Relaxed structures from a DFT study of O at the Σ9 (114)[1-10] symmetric tilt grain boundary in bcc Mo

They can include metastable forms and reference structures, such as a clean host or a free molecule. Learned potentials proposed many of the starting structures, and made any amorphous part.

A periodic cell (Mo144O), relaxed in r2SCAN with the first 20 atoms held:
145
Lattice="8.9117 0 0 0 9.4523 0 0 0 27.2938" pbc="T T T"
Mo 1.114 3.699 0.082
Mo 5.57 3.699 0.082
Mo 3.342 8.425 0.082
Mo 7.798 8.425 0.082
Mo 1.114 1.07 0.304
Mo 5.57 1.07 0.304
Mo 3.342 5.796 0.304
Mo 7.798 5.796 0.304
Mo 3.342 3.192 1.466
Mo 7.798 3.192 1.466
Mo 1.114 7.918 1.466
Mo 5.57 7.918 1.466
Mo 3.342 0.528 25.355
Mo 7.798 0.528 25.355
Mo 1.114 5.255 25.355
Mo 5.57 5.255 25.355
Mo 3.342 3.078 26.033
Mo 7.798 3.078 26.033
Mo 1.114 7.804 26.033
Mo 5.57 7.804 26.033
Mo 3.337 0.626 2.084
Mo 7.793 0.625 2.083
Mo 1.109 5.352 2.086
Mo 5.565 5.352 2.085
Mo 1.109 2.661 2.856
Mo 5.565 2.661 2.855
Mo 3.336 7.388 2.858
Mo 7.794 7.387 2.858
Mo 1.107 0.062 3.554
Mo 5.562 0.061 3.552
Mo 3.334 4.788 3.552
Mo 7.79 4.787 3.553
Mo 3.33 2.131 4.343
Mo 7.788 2.131 4.34
Mo 5.559 6.856 4.341
Mo 1.102 6.855 4.35
Mo 1.102 4.256 5.047
Mo 5.557 4.255 5.042
Mo 3.33 8.98 5.043
Mo 7.786 8.98 5.042
Mo 1.1 1.621 5.803
Mo 5.554 1.623 5.799
Mo 3.328 6.351 5.808
Mo 7.783 6.351 5.808
Mo 3.321 3.739 6.516
Mo 7.782 3.735 6.518
Mo 1.099 8.46 6.522
Mo 5.554 8.459 6.517
Mo 3.321 1.094 7.31
Mo 7.779 1.088 7.301
Mo 1.092 5.815 7.328
Mo 5.556 5.822 7.301
Mo 1.091 3.213 8.014
Mo 5.542 3.201 8.005
Mo 3.32 7.929 8.015
Mo 7.784 7.925 8.017
Mo 1.096 0.583 8.767
Mo 5.542 0.572 8.759
Mo 3.308 5.311 8.768
Mo 7.772 5.307 8.777
Mo 3.304 2.71 9.484
Mo 7.761 2.678 9.458
Mo 1.094 7.43 9.512
Mo 5.552 7.427 9.486
Mo 5.52 4.768 10.239
Mo 3.334 0.044 10.271
Mo 7.76 0.03 10.261
Mo 1.062 4.782 10.315
Mo 1.085 2.131 10.955
Mo 5.505 2.127 10.977
Mo 3.352 6.916 10.981
Mo 7.79 6.928 10.991
Mo 7.569 4.065 11.617
Mo 3.37 4.214 11.673
Mo 5.557 8.913 11.715
Mo 1.124 8.966 11.696
Mo 7.76 1.572 12.366
Mo 3.325 1.658 12.379
Mo 5.611 6.359 12.381
O 0.411 4.621 12.498
Mo 1.269 6.516 12.451
Mo 5.568 1.025 13.736
Mo 1.107 1.055 13.745
Mo 7.923 5.696 13.693
Mo 3.437 5.768 13.737
Mo 7.826 8.329 13.948
Mo 5.617 3.659 13.988
Mo 3.341 8.403 13.978
Mo 1.204 3.653 14.143
Mo 3.358 1.542 15.124
Mo 7.808 1.543 15.119
Mo 5.628 6.264 15.108
Mo 1.187 6.302 15.171
Mo 5.598 8.831 15.742
Mo 3.371 4.112 15.758
Mo 7.818 4.115 15.777
Mo 1.136 8.846 15.751
Mo 1.134 2.062 16.548
Mo 5.591 2.07 16.522
Mo 3.385 6.801 16.531
Mo 7.828 6.795 16.502
Mo 1.145 4.67 17.242
Mo 5.601 4.67 17.228
Mo 3.367 9.393 17.219
Mo 7.815 9.393 17.215
Mo 3.367 2.594 18.015
Mo 7.817 2.593 18.019
Mo 1.134 7.325 18.021
Mo 5.596 7.323 18.005
Mo 1.131 0.472 18.714
Mo 5.591 0.47 18.709
Mo 3.367 5.199 18.716
Mo 7.815 5.2 18.715
Mo 1.131 3.101 19.484
Mo 5.587 3.1 19.478
Mo 3.364 7.828 19.476
Mo 7.817 7.824 19.47
Mo 3.358 0.988 20.188
Mo 7.812 0.987 20.188
Mo 1.133 5.719 20.195
Mo 5.588 5.718 20.191
Mo 3.357 3.634 20.981
Mo 7.811 3.634 20.98
Mo 1.129 8.361 20.984
Mo 5.584 8.36 20.979
Mo 1.127 1.521 21.686
Mo 5.582 1.52 21.685
Mo 3.354 6.247 21.687
Mo 7.81 6.247 21.686
Mo 1.124 4.144 22.441
Mo 5.58 4.144 22.438
Mo 3.353 8.87 22.437
Mo 7.808 8.87 22.436
Mo 3.351 2.023 23.154
Mo 7.806 2.022 23.155
Mo 1.123 6.75 23.156
Mo 5.579 6.75 23.155
Mo 3.349 4.683 23.942
Mo 7.804 4.682 23.942
Mo 1.12 9.408 23.944
Mo 5.576 9.409 23.943
Mo 1.119 2.558 24.651
Mo 5.574 2.558 24.651
Mo 3.347 7.284 24.652
Mo 7.802 7.283 24.652

A periodic cell (Mo144O), relaxed in r2SCAN with the first 20 atoms held:
145
Lattice="8.9117 0 0 0 9.4523 0 0 0 27.2938" pbc="T T T"
Mo 1.114 3.699 0.082
Mo 5.57 3.699 0.082
Mo 3.342 8.425 0.082
Mo 7.798 8.425 0.082
Mo 1.114 1.07 0.304
Mo 5.57 1.07 0.304
Mo 3.342 5.796 0.304
Mo 7.798 5.796 0.304
Mo 3.342 3.192 1.466
Mo 7.798 3.192 1.466
Mo 1.114 7.918 1.466
Mo 5.57 7.918 1.466
Mo 3.342 0.528 25.355
Mo 7.798 0.528 25.355
Mo 1.114 5.255 25.355
Mo 5.57 5.255 25.355
Mo 3.342 3.078 26.033
Mo 7.798 3.078 26.033
Mo 1.114 7.804 26.033
Mo 5.57 7.804 26.033
Mo 3.343 0.625 2.083
Mo 7.798 0.625 2.083
Mo 1.114 5.351 2.083
Mo 5.57 5.351 2.084
Mo 1.115 2.659 2.858
Mo 5.571 2.66 2.857
Mo 3.343 7.387 2.857
Mo 7.799 7.387 2.857
Mo 7.799 4.787 3.55
Mo 1.115 0.06 3.555
Mo 5.571 0.06 3.554
Mo 3.343 4.787 3.55
Mo 3.342 2.129 4.343
Mo 7.799 2.129 4.343
Mo 1.114 6.857 4.344
Mo 5.571 6.855 4.343
Mo 1.115 4.255 5.04
Mo 5.571 4.253 5.04
Mo 3.344 8.98 5.042
Mo 7.798 8.98 5.042
Mo 1.115 1.62 5.807
Mo 5.571 1.622 5.804
Mo 3.342 6.35 5.803
Mo 7.799 6.35 5.804
Mo 3.342 3.732 6.513
Mo 7.798 3.732 6.513
Mo 1.115 8.457 6.524
Mo 5.571 8.458 6.521
Mo 3.341 1.087 7.311
Mo 7.798 1.087 7.311
Mo 1.114 5.814 7.306
Mo 5.57 5.813 7.306
Mo 1.114 3.204 8.008
Mo 5.569 3.199 8.011
Mo 3.339 7.927 8.013
Mo 7.8 7.927 8.014
Mo 1.113 0.568 8.776
Mo 5.569 0.57 8.766
Mo 3.337 5.305 8.761
Mo 7.8 5.304 8.762
Mo 3.343 2.692 9.473
Mo 7.796 2.692 9.473
Mo 1.113 7.42 9.503
Mo 5.57 7.415 9.485
Mo 3.344 0.029 10.281
Mo 7.795 0.029 10.282
Mo 1.114 4.761 10.258
Mo 5.57 4.755 10.253
Mo 1.115 2.166 10.956
Mo 5.571 2.159 10.976
Mo 3.335 6.879 10.978
Mo 7.805 6.88 10.978
Mo 3.34 4.187 11.67
Mo 7.801 4.188 11.671
Mo 1.114 8.93 11.737
Mo 5.57 8.905 11.685
Mo 5.571 6.318 12.35
Mo 3.357 1.649 12.356
Mo 7.783 1.649 12.356
Mo 1.115 6.367 12.398
Mo 5.57 1.004 13.724
Mo 1.114 1.129 13.688
Mo 3.386 5.685 13.695
Mo 7.759 5.687 13.695
Mo 3.361 8.358 13.685
Mo 7.771 8.36 13.685
Mo 5.567 3.618 13.945
Mo 1.114 3.692 14.028
Mo 3.369 1.539 15.092
Mo 7.77 1.539 15.092
Mo 1.115 6.103 15.101
Mo 5.57 6.256 15.089
Mo 1.112 8.6 15.108
Mo 3.355 4.067 15.759
Mo 7.783 4.068 15.758
Mo 5.57 8.825 15.775
Mo 1.113 2.032 16.498
Mo 5.569 2.039 16.52
Mo 3.355 6.754 16.465
Mo 7.783 6.754 16.465
O 1.116 9.254 17.018
Mo 1.113 4.633 17.232
Mo 5.569 4.66 17.203
Mo 3.324 9.357 17.158
Mo 7.815 9.357 17.158
Mo 3.347 2.582 18.01
Mo 7.791 2.581 18.009
Mo 1.114 7.284 17.969
Mo 5.569 7.312 17.992
Mo 5.569 0.452 18.684
Mo 3.345 5.19 18.703
Mo 7.793 5.191 18.703
Mo 1.113 0.545 18.908
Mo 1.113 3.106 19.484
Mo 5.57 3.091 19.47
Mo 3.348 7.82 19.463
Mo 7.791 7.819 19.463
Mo 3.346 0.985 20.194
Mo 7.792 0.986 20.194
Mo 1.113 5.724 20.18
Mo 5.569 5.713 20.174
Mo 3.342 3.634 20.978
Mo 7.797 3.634 20.978
Mo 1.114 8.343 20.984
Mo 5.569 8.351 20.97
Mo 1.114 1.54 21.742
Mo 5.569 1.515 21.681
Mo 3.343 6.243 21.68
Mo 7.796 6.242 21.68
Mo 1.114 4.147 22.44
Mo 5.57 4.145 22.434
Mo 3.344 8.867 22.439
Mo 7.796 8.867 22.439
Mo 5.57 6.747 23.148
Mo 3.348 2.022 23.157
Mo 7.791 2.021 23.156
Mo 1.114 6.746 23.157
Mo 3.342 4.68 23.94
Mo 7.799 4.681 23.94
Mo 1.114 9.406 23.945
Mo 5.571 9.403 23.941
Mo 3.343 7.28 24.65
Mo 1.115 2.558 24.671
Mo 5.571 2.555 24.655
Mo 7.799 7.28 24.65

A periodic cell (Mo144O), relaxed in r2SCAN with the first 20 atoms held:
145
Lattice="8.9117 0 0 0 9.4523 0 0 0 27.2938" pbc="T T T"
Mo 1.114 3.699 0.082
Mo 5.57 3.699 0.082
Mo 3.342 8.425 0.082
Mo 7.798 8.425 0.082
Mo 1.114 1.07 0.304
Mo 5.57 1.07 0.304
Mo 3.342 5.796 0.304
Mo 7.798 5.796 0.304
Mo 3.342 3.192 1.466
Mo 7.798 3.192 1.466
Mo 1.114 7.918 1.466
Mo 5.57 7.918 1.466
Mo 3.342 0.528 25.355
Mo 7.798 0.528 25.355
Mo 1.114 5.255 25.355
Mo 5.57 5.255 25.355
Mo 3.342 3.078 26.033
Mo 7.798 3.078 26.033
Mo 1.114 7.804 26.033
Mo 5.57 7.804 26.033
Mo 3.343 0.624 2.084
Mo 7.798 0.624 2.084
Mo 1.114 5.35 2.086
Mo 5.57 5.35 2.086
Mo 1.116 2.656 2.856
Mo 5.571 2.659 2.857
Mo 3.344 7.385 2.858
Mo 7.799 7.384 2.859
Mo 1.115 0.057 3.554
Mo 5.572 0.058 3.555
Mo 3.343 4.783 3.552
Mo 7.8 4.782 3.553
Mo 3.343 2.126 4.344
Mo 7.799 2.125 4.346
Mo 1.115 6.852 4.343
Mo 5.572 6.852 4.344
Mo 1.116 4.249 5.044
Mo 5.572 4.248 5.045
Mo 3.344 8.976 5.041
Mo 7.8 8.976 5.041
Mo 1.116 1.617 5.807
Mo 5.572 1.617 5.805
Mo 3.343 6.343 5.807
Mo 7.801 6.343 5.807
Mo 3.344 3.726 6.519
Mo 7.799 3.725 6.521
Mo 1.116 8.453 6.52
Mo 5.572 8.452 6.52
Mo 3.345 1.082 7.312
Mo 7.796 1.082 7.315
Mo 1.114 5.804 7.31
Mo 5.573 5.808 7.309
Mo 1.114 3.194 8.017
Mo 5.572 3.194 8.02
Mo 3.344 7.921 8.009
Mo 7.801 7.921 8.012
Mo 1.113 0.569 8.766
Mo 5.571 0.571 8.768
Mo 3.344 5.29 8.766
Mo 7.798 5.293 8.774
Mo 3.338 2.685 9.487
Mo 7.805 2.685 9.493
Mo 1.116 7.399 9.485
Mo 5.57 7.41 9.482
Mo 3.334 0.028 10.281
Mo 7.81 0.028 10.28
Mo 1.113 4.746 10.284
Mo 5.579 4.738 10.257
Mo 1.115 2.156 10.995
Mo 5.572 2.154 10.988
Mo 3.356 6.862 10.958
Mo 7.797 6.877 10.979
Mo 1.127 8.919 11.643
Mo 3.339 4.174 11.69
Mo 7.809 4.186 11.72
Mo 5.561 8.919 11.689
Mo 7.812 1.642 12.385
Mo 3.334 1.652 12.379
Mo 1.122 6.34 12.377
Mo 5.576 6.324 12.354
Mo 1.111 0.978 13.747
Mo 5.557 1.055 13.743
Mo 3.401 5.688 13.721
Mo 7.793 5.767 13.727
O 1.494 8.285 13.746
Mo 3.562 8.321 13.759
Mo 7.341 8.378 13.775
Mo 1.11 3.665 13.93
Mo 5.589 3.689 13.946
Mo 3.332 1.583 15.131
Mo 7.807 1.566 15.125
Mo 1.123 6.275 15.096
Mo 5.569 6.272 15.126
Mo 7.803 4.117 15.741
Mo 3.333 4.11 15.77
Mo 1.121 8.864 15.84
Mo 5.555 8.865 15.798
Mo 1.109 2.077 16.515
Mo 5.569 2.078 16.525
Mo 3.349 6.797 16.523
Mo 7.793 6.812 16.504
Mo 1.11 4.68 17.199
Mo 5.575 4.669 17.224
Mo 3.331 9.403 17.218
Mo 7.805 9.4 17.219
Mo 3.334 2.608 18.014
Mo 7.802 2.607 18.008
Mo 1.113 7.321 18.007
Mo 5.567 7.329 18.017
Mo 1.112 0.488 18.733
Mo 5.567 0.487 18.729
Mo 3.34 5.207 18.713
Mo 7.796 5.209 18.705
Mo 1.111 3.107 19.477
Mo 5.569 3.108 19.474
Mo 3.341 7.831 19.477
Mo 7.799 7.832 19.473
Mo 3.343 0.994 20.184
Mo 7.794 0.994 20.183
Mo 1.112 5.719 20.186
Mo 5.571 5.723 20.186
Mo 3.342 3.639 20.98
Mo 7.797 3.639 20.977
Mo 1.113 8.362 20.981
Mo 5.57 8.362 20.983
Mo 1.113 1.526 21.69
Mo 5.57 1.525 21.691
Mo 3.34 6.248 21.685
Mo 7.797 6.248 21.684
Mo 1.113 4.148 22.436
Mo 5.569 4.147 22.436
Mo 3.343 8.873 22.439
Mo 7.798 8.872 22.439
Mo 3.341 2.024 23.153
Mo 7.798 2.024 23.152
Mo 1.113 6.751 23.154
Mo 5.569 6.751 23.153
Mo 3.341 4.683 23.943
Mo 7.799 4.683 23.942
Mo 1.114 9.409 23.943
Mo 5.57 9.41 23.942
Mo 1.115 2.556 24.657
Mo 5.571 2.559 24.655
Mo 3.342 7.284 24.651
Mo 7.798 7.284 24.651

A periodic cell (Mo144O), relaxed in r2SCAN with the first 20 atoms held:
145
Lattice="8.9117 0 0 0 9.4523 0 0 0 27.2938" pbc="T T T"
Mo 1.114 3.699 0.082
Mo 5.57 3.699 0.082
Mo 3.342 8.425 0.082
Mo 7.798 8.425 0.082
Mo 1.114 1.07 0.304
Mo 5.57 1.07 0.304
Mo 3.342 5.796 0.304
Mo 7.798 5.796 0.304
Mo 3.342 3.192 1.466
Mo 7.798 3.192 1.466
Mo 1.114 7.918 1.466
Mo 5.57 7.918 1.466
Mo 3.342 0.528 25.355
Mo 7.798 0.528 25.355
Mo 1.114 5.255 25.355
Mo 5.57 5.255 25.355
Mo 3.342 3.078 26.033
Mo 7.798 3.078 26.033
Mo 1.114 7.804 26.033
Mo 5.57 7.804 26.033
Mo 3.342 0.624 2.086
Mo 7.798 0.624 2.086
Mo 1.114 5.35 2.083
Mo 5.57 5.351 2.082
Mo 1.115 2.659 2.859
Mo 5.57 2.659 2.858
Mo 3.342 7.384 2.856
Mo 7.799 7.382 2.856
Mo 1.114 0.058 3.552
Mo 5.571 0.056 3.552
Mo 3.342 4.785 3.554
Mo 7.798 4.783 3.554
Mo 3.342 2.125 4.343
Mo 7.797 2.125 4.342
Mo 1.114 6.852 4.346
Mo 5.57 6.851 4.343
Mo 1.113 4.249 5.039
Mo 5.568 4.25 5.039
Mo 3.342 8.975 5.043
Mo 7.798 8.975 5.042
Mo 1.112 1.616 5.809
Mo 5.57 1.616 5.804
Mo 3.342 6.342 5.803
Mo 7.798 6.34 5.808
Mo 3.34 3.726 6.517
Mo 7.796 3.727 6.521
Mo 1.114 8.451 6.518
Mo 5.569 8.451 6.518
Mo 3.338 1.081 7.308
Mo 7.797 1.08 7.307
Mo 1.115 5.809 7.315
Mo 5.565 5.808 7.312
Mo 1.109 3.198 8.008
Mo 5.566 3.196 8.008
Mo 3.336 7.923 8.019
Mo 7.798 7.92 8.014
Mo 1.109 0.564 8.776
Mo 5.563 0.564 8.764
Mo 3.336 5.294 8.762
Mo 7.795 5.292 8.774
Mo 3.344 2.683 9.475
Mo 7.791 2.675 9.491
Mo 1.11 7.407 9.486
Mo 5.569 7.409 9.484
Mo 3.333 0.011 10.265
Mo 7.783 0.007 10.264
Mo 1.112 4.751 10.28
Mo 5.582 4.758 10.282
Mo 1.116 2.132 10.94
Mo 5.55 2.144 10.959
Mo 3.339 6.885 10.98
Mo 7.804 6.88 10.981
Mo 3.361 4.207 11.689
Mo 7.78 4.186 11.673
Mo 5.562 8.907 11.698
Mo 1.089 8.932 11.752
Mo 3.329 1.607 12.357
Mo 7.707 1.599 12.352
Mo 1.109 6.381 12.379
Mo 5.593 6.379 12.373
Mo 5.528 1.03 13.731
Mo 1.054 1.099 13.742
Mo 7.786 5.749 13.742
Mo 3.37 5.862 13.737
O 8.684 2.82 13.794
Mo 1.691 3.703 13.766
Mo 5.294 3.664 13.762
Mo 7.805 8.346 13.827
Mo 3.307 8.466 13.944
Mo 3.331 1.56 15.127
Mo 1.109 6.311 15.122
Mo 5.598 6.309 15.125
Mo 7.714 1.521 15.151
Mo 1.095 8.863 15.719
Mo 7.8 4.11 15.795
Mo 3.367 4.156 15.798
Mo 5.562 8.842 15.77
Mo 5.556 2.079 16.53
Mo 3.341 6.81 16.522
Mo 7.807 6.801 16.523
Mo 1.125 2.062 16.558
Mo 1.117 4.673 17.214
Mo 5.589 4.679 17.208
Mo 3.339 9.392 17.22
Mo 7.787 9.384 17.228
Mo 3.349 2.603 18.025
Mo 7.797 2.597 18.005
Mo 1.114 7.326 18.012
Mo 5.572 7.329 18.012
Mo 1.113 0.48 18.709
Mo 5.569 0.479 18.721
Mo 3.341 5.21 18.734
Mo 7.799 5.206 18.718
Mo 1.113 3.109 19.481
Mo 5.572 3.105 19.478
Mo 3.34 7.834 19.472
Mo 7.801 7.83 19.479
Mo 3.342 0.994 20.187
Mo 7.801 0.993 20.189
Mo 1.118 5.719 20.181
Mo 5.568 5.718 20.181
Mo 3.344 3.636 20.986
Mo 7.798 3.636 20.98
Mo 1.117 8.362 20.981
Mo 5.572 8.362 20.98
Mo 1.114 1.521 21.684
Mo 5.571 1.522 21.688
Mo 7.8 6.248 21.686
Mo 3.344 6.25 21.692
Mo 1.115 4.146 22.441
Mo 5.57 4.146 22.44
Mo 3.343 8.872 22.437
Mo 7.8 8.873 22.438
Mo 3.343 2.024 23.155
Mo 7.799 2.024 23.155
Mo 5.572 6.75 23.152
Mo 1.114 6.75 23.151
Mo 3.343 4.684 23.943
Mo 7.799 4.682 23.943
Mo 1.114 9.41 23.944
Mo 5.572 9.409 23.944
Mo 1.115 2.559 24.651
Mo 5.571 2.558 24.652
Mo 3.343 7.285 24.655
Mo 7.799 7.282 24.655

A periodic cell (Mo144O), relaxed in r2SCAN with the first 20 atoms held:
145
Lattice="8.9117 0 0 0 9.4523 0 0 0 27.2938" pbc="T T T"
Mo 1.114 3.699 0.082
Mo 5.57 3.699 0.082
Mo 3.342 8.425 0.082
Mo 7.798 8.425 0.082
Mo 1.114 1.07 0.304
Mo 5.57 1.07 0.304
Mo 3.342 5.796 0.304
Mo 7.798 5.796 0.304
Mo 3.342 3.192 1.466
Mo 7.798 3.192 1.466
Mo 1.114 7.918 1.466
Mo 5.57 7.918 1.466
Mo 3.342 0.528 25.355
Mo 7.798 0.528 25.355
Mo 1.114 5.255 25.355
Mo 5.57 5.255 25.355
Mo 3.342 3.078 26.033
Mo 7.798 3.078 26.033
Mo 1.114 7.804 26.033
Mo 5.57 7.804 26.033
Mo 3.342 0.623 2.087
Mo 7.798 0.624 2.086
Mo 5.57 5.349 2.085
Mo 1.114 5.35 2.084
Mo 1.115 2.658 2.859
Mo 5.571 2.658 2.858
Mo 3.343 7.382 2.856
Mo 7.798 7.384 2.857
Mo 1.115 0.057 3.552
Mo 5.57 0.056 3.554
Mo 3.343 4.783 3.554
Mo 7.799 4.785 3.555
Mo 3.342 2.125 4.344
Mo 7.798 2.126 4.344
Mo 1.114 6.851 4.345
Mo 5.57 6.851 4.345
Mo 1.113 4.25 5.041
Mo 5.57 4.249 5.042
Mo 3.342 8.975 5.045
Mo 7.798 8.974 5.045
Mo 1.115 1.617 5.807
Mo 5.569 1.617 5.808
Mo 3.342 6.343 5.807
Mo 7.798 6.343 5.806
Mo 3.342 3.727 6.52
Mo 7.797 3.726 6.52
Mo 1.113 8.452 6.52
Mo 5.57 8.451 6.522
Mo 3.341 1.077 7.31
Mo 7.796 1.082 7.309
Mo 1.111 5.807 7.313
Mo 5.572 5.808 7.314
Mo 1.112 3.195 8.008
Mo 5.567 3.194 8.013
Mo 3.342 7.92 8.017
Mo 7.795 7.92 8.02
Mo 1.11 0.564 8.766
Mo 5.568 0.567 8.774
Mo 3.342 5.295 8.766
Mo 7.796 5.296 8.769
Mo 3.34 2.673 9.485
Mo 7.798 2.684 9.482
Mo 1.118 7.411 9.486
Mo 5.563 7.411 9.494
Mo 3.344 0.019 10.284
Mo 7.788 0.013 10.257
Mo 1.122 4.755 10.282
Mo 5.558 4.753 10.281
Mo 1.102 2.135 10.958
Mo 5.572 2.151 10.98
Mo 3.344 6.883 10.995
Mo 7.798 6.88 10.988
Mo 3.331 4.193 11.644
Mo 7.808 4.193 11.691
Mo 1.12 8.901 11.69
Mo 5.561 8.912 11.719
Mo 3.334 1.614 12.377
Mo 7.795 1.598 12.355
Mo 1.124 6.379 12.378
Mo 5.557 6.369 12.386
Mo 1.058 0.963 13.722
Mo 5.578 1.042 13.727
O 2.956 3.561 13.745
Mo 3.346 5.704 13.747
Mo 7.816 5.783 13.743
Mo 0.885 3.596 13.76
Mo 6.02 3.653 13.773
Mo 3.343 8.392 13.931
Mo 7.774 8.416 13.945
Mo 3.331 1.548 15.096
Mo 7.796 1.547 15.126
Mo 1.121 6.31 15.131
Mo 5.559 6.291 15.125
Mo 5.561 8.843 15.74
Mo 3.332 4.137 15.839
Mo 7.81 4.139 15.797
Mo 1.119 8.837 15.771
Mo 1.104 2.07 16.523
Mo 5.572 2.087 16.504
Mo 3.343 6.803 16.515
Mo 7.795 6.804 16.525
Mo 1.122 4.676 17.218
Mo 5.56 4.674 17.219
Mo 3.344 9.406 17.199
Mo 7.789 9.396 17.225
Mo 3.341 2.594 18.006
Mo 7.799 2.603 18.017
Mo 1.12 7.334 18.014
Mo 5.563 7.333 18.008
Mo 1.112 0.48 18.713
Mo 5.568 0.483 18.705
Mo 3.342 5.214 18.733
Mo 7.798 5.214 18.729
Mo 1.114 3.104 19.477
Mo 5.567 3.105 19.473
Mo 3.343 7.833 19.478
Mo 7.797 7.834 19.474
Mo 3.343 0.993 20.186
Mo 7.796 0.996 20.186
Mo 1.112 5.72 20.184
Mo 5.572 5.72 20.183
Mo 3.342 3.635 20.98
Mo 7.798 3.636 20.983
Mo 1.114 8.366 20.979
Mo 5.571 8.365 20.978
Mo 1.115 1.522 21.685
Mo 5.569 1.522 21.684
Mo 3.342 6.252 21.69
Mo 7.797 6.251 21.691
Mo 1.113 4.147 22.439
Mo 5.57 4.146 22.439
Mo 3.342 8.874 22.436
Mo 7.798 8.873 22.436
Mo 3.342 2.025 23.154
Mo 7.797 2.025 23.153
Mo 1.115 6.751 23.153
Mo 5.569 6.75 23.152
Mo 3.342 4.682 23.943
Mo 7.799 4.684 23.942
Mo 1.116 9.409 23.943
Mo 5.57 9.409 23.942
Mo 1.115 2.558 24.651
Mo 5.571 2.558 24.65
Mo 3.343 7.282 24.657
Mo 7.799 7.286 24.655

A periodic cell (Mo144O), relaxed in r2SCAN with the first 20 atoms held:
145
Lattice="8.9117 0 0 0 9.4523 0 0 0 27.2938" pbc="T T T"
Mo 1.114 3.699 0.082
Mo 5.57 3.699 0.082
Mo 3.342 8.425 0.082
Mo 7.798 8.425 0.082
Mo 1.114 1.07 0.304
Mo 5.57 1.07 0.304
Mo 3.342 5.796 0.304
Mo 7.798 5.796 0.304
Mo 3.342 3.192 1.466
Mo 7.798 3.192 1.466
Mo 1.114 7.918 1.466
Mo 5.57 7.918 1.466
Mo 3.342 0.528 25.355
Mo 7.798 0.528 25.355
Mo 1.114 5.255 25.355
Mo 5.57 5.255 25.355
Mo 3.342 3.078 26.033
Mo 7.798 3.078 26.033
Mo 1.114 7.804 26.033
Mo 5.57 7.804 26.033
Mo 3.342 0.624 2.086
Mo 7.798 0.624 2.086
Mo 1.115 5.35 2.085
Mo 5.57 5.35 2.084
Mo 1.116 2.658 2.858
Mo 5.571 2.658 2.859
Mo 3.343 7.385 2.857
Mo 7.799 7.382 2.856
Mo 1.115 0.057 3.553
Mo 5.572 0.056 3.553
Mo 3.344 4.784 3.555
Mo 7.799 4.783 3.554
Mo 3.344 2.126 4.344
Mo 7.799 2.126 4.343
Mo 1.115 6.852 4.344
Mo 5.571 6.852 4.346
Mo 1.117 4.249 5.041
Mo 5.572 4.25 5.041
Mo 3.344 8.975 5.045
Mo 7.8 8.975 5.044
Mo 1.115 1.617 5.807
Mo 5.573 1.617 5.808
Mo 3.344 6.343 5.805
Mo 7.8 6.343 5.808
Mo 3.344 3.726 6.52
Mo 7.799 3.727 6.52
Mo 1.116 8.452 6.52
Mo 5.571 8.451 6.521
Mo 3.345 1.082 7.309
Mo 7.798 1.077 7.31
Mo 1.118 5.808 7.312
Mo 5.569 5.808 7.314
Mo 1.115 3.194 8.009
Mo 5.573 3.195 8.012
Mo 3.344 7.92 8.02
Mo 7.798 7.92 8.017
Mo 1.117 0.564 8.766
Mo 5.57 0.566 8.774
Mo 3.343 5.296 8.769
Mo 7.797 5.295 8.766
Mo 3.342 2.684 9.482
Mo 7.8 2.673 9.485
Mo 1.11 7.41 9.487
Mo 5.578 7.411 9.493
Mo 3.352 0.012 10.258
Mo 7.797 0.019 10.284
Mo 1.107 4.754 10.281
Mo 5.582 4.753 10.28
Mo 1.128 2.135 10.959
Mo 5.569 2.15 10.979
Mo 3.345 6.88 10.988
Mo 7.799 6.882 10.995
Mo 7.811 4.192 11.644
Mo 3.334 4.193 11.69
Mo 1.11 8.9 11.69
Mo 5.581 8.912 11.719
Mo 3.348 1.597 12.354
Mo 7.806 1.614 12.378
Mo 1.106 6.378 12.379
Mo 5.585 6.368 12.384
Mo 1.174 0.962 13.721
Mo 5.565 1.041 13.726
O 8.18 3.558 13.747
Mo 7.794 5.704 13.747
Mo 3.329 5.781 13.743
Mo 1.336 3.595 13.761
Mo 5.116 3.652 13.771
Mo 3.361 8.416 13.941
Mo 7.794 8.391 13.931
Mo 3.343 1.546 15.126
Mo 7.807 1.549 15.097
Mo 1.105 6.309 15.131
Mo 5.58 6.292 15.125
Mo 5.576 8.844 15.741
Mo 3.328 4.139 15.797
Mo 7.805 4.138 15.841
Mo 1.105 8.836 15.77
Mo 1.122 2.071 16.523
Mo 5.566 2.086 16.504
Mo 3.341 6.804 16.525
Mo 7.793 6.804 16.515
Mo 1.103 4.677 17.218
Mo 5.577 4.674 17.22
Mo 3.348 9.396 17.225
Mo 7.794 9.406 17.199
Mo 3.34 2.603 18.017
Mo 7.797 2.595 18.007
Mo 1.107 7.335 18.014
Mo 5.575 7.333 18.008
Mo 1.113 0.48 18.713
Mo 5.569 0.483 18.705
Mo 3.339 5.214 18.729
Mo 7.796 5.214 18.733
Mo 1.113 3.104 19.477
Mo 5.571 3.106 19.474
Mo 3.341 7.834 19.474
Mo 7.796 7.833 19.477
Mo 3.343 0.996 20.186
Mo 7.796 0.993 20.186
Mo 1.115 5.72 20.184
Mo 5.566 5.72 20.183
Mo 3.342 3.636 20.983
Mo 7.797 3.635 20.981
Mo 1.114 8.366 20.979
Mo 5.569 8.365 20.977
Mo 1.112 1.522 21.685
Mo 5.57 1.522 21.684
Mo 3.342 6.252 21.691
Mo 7.797 6.253 21.69
Mo 1.115 4.147 22.439
Mo 5.57 4.146 22.439
Mo 3.342 8.873 22.436
Mo 7.797 8.874 22.436
Mo 3.341 2.025 23.153
Mo 7.797 2.025 23.154
Mo 1.113 6.75 23.153
Mo 5.57 6.751 23.152
Mo 3.342 4.684 23.942
Mo 7.798 4.683 23.943
Mo 1.113 9.409 23.943
Mo 5.571 9.409 23.942
Mo 1.115 2.557 24.651
Mo 5.57 2.558 24.651
Mo 3.343 7.285 24.655
Mo 7.798 7.282 24.657
